Relaxed structures: bilayer Pd2SbTe2

The layers stand free in vacuum.

One layer alone (Pd2SbTe2), relaxed in r2SCAN+rVV10:
5
Lattice="4.0809 0 0 -2.0404 3.5341 0 0 0 29.16" pbc="T T F"
Te 0 2.356 15.835
Pd 0 0 17.129
Sb 2.04 1.178 18.533
Pd 0 0 19.936
Te 0 2.356 21.229
